Relaxed point defects in U4MnN8 (I4/mmm)

Each is one defect in a periodic cell, named by the atoms that it adds and removes. Nearby atoms may have rearranged, and its site needn't be the most stable one. Unless it was free, the lattice is the bulk crystal's, which may come from another functional.

One N vacancy (Mn8N63U32, net moment 18.4 μB), relaxed in r2SCAN:
103
Lattice="-7.5416 -7.5416 0 5.6562 5.6562 11.0941 -3.7694 11.311 0" pbc="T T T"
Mn -7.543 -3.77 0
N -3.769 -1.893 0.006
N -9.419 -0.001 0.013
Mn -3.771 0 0
N -3.768 1.89 0.026
Mn -7.542 3.771 0
N -5.648 3.769 0.004
Mn -3.77 3.766 0.014
N -1.892 3.772 0.044
N -7.543 5.66 0.04
N -5.662 7.537 0.031
Mn -3.771 7.542 0
Mn -3.764 11.313 0.016
N -7.541 -5.663 0.159
U -5.664 -5.665 1.735
U -5.638 -1.855 1.691
U -9.418 1.867 1.691
U -5.654 1.894 1.718
U -1.874 1.886 1.734
U -5.662 5.649 1.722
U -1.893 5.672 1.698
U -5.671 9.401 1.701
N -5.672 -3.734 2.838
N 0.015 5.703 2.839
N -3.775 9.375 2.846
N -3.777 -1.885 2.892
N -5.635 0.019 2.88
N -1.872 -0.043 2.885
N -7.531 1.883 2.891
N -3.742 1.9 2.939
N -5.657 3.772 2.886
N -1.864 3.829 2.896
N -7.576 5.645 2.935
N -3.783 5.659 2.889
N -5.681 7.526 2.896
N -1.884 7.536 2.901
N -1.902 11.264 2.868
N 0.01 1.882 3.142
U 0.007 3.889 4.175
U -7.541 7.536 4.249
U -0.003 7.567 4.242
U -3.775 11.192 4.179
U -3.771 0.006 4.258
U -7.547 3.781 4.259
U -3.762 3.755 4.254
U -3.764 7.515 4.252
N -3.77 -1.886 5.547
N -5.677 0.021 5.547
N -1.701 3.586 5.547
N 1.756 3.64 5.531
N -5.658 3.772 5.527
N -3.695 5.581 5.547
N -0.003 5.679 5.487
N -5.624 7.51 5.547
N -3.768 9.399 5.494
N -0.071 9.498 5.547
N -2.047 11.474 5.547
N -1.755 0.129 5.563
N -3.794 1.889 5.607
N -7.514 5.653 5.6
N -1.886 7.544 5.567
U -5.63 5.65 6.842
U -1.87 5.647 6.841
U 1.88 5.656 6.836
U -5.65 9.426 6.845
U -1.896 9.432 6.835
U -5.681 1.889 6.852
U -2.003 1.878 6.919
U -1.765 13.202 6.915
N 0.003 1.876 7.952
N -3.771 -1.88 8.202
N -1.944 3.749 8.198
N -5.651 3.769 8.193
N 1.928 3.757 8.209
N -0.014 5.627 8.155
N -3.773 5.669 8.205
N -1.886 7.543 8.208
N 1.866 7.52 8.214
N -5.641 7.566 8.198
N 0.003 9.416 8.203
N -3.76 9.462 8.159
N -1.837 11.329 8.226
N 0.052 13.202 8.248
N -1.922 0.015 8.256
N -3.817 1.87 8.255
U 0.009 0.007 9.359
U -3.786 3.778 9.396
U -0.001 3.76 9.36
U -3.763 7.548 9.372
U -0.009 7.539 9.376
U 3.741 7.523 9.404
U 0.018 11.303 9.403
U 0.026 15.097 9.393
N 0.007 1.884 10.935
N -1.886 3.778 11.05
Mn -1.881 5.656 11.08
N -0.005 5.654 11.068
N 3.778 5.654 11.088
N -1.884 7.534 11.09
N -3.775 9.428 11.055
N 1.887 11.304 11.081
Mn -1.886 13.191 11.079
N 1.89 15.088 11.063
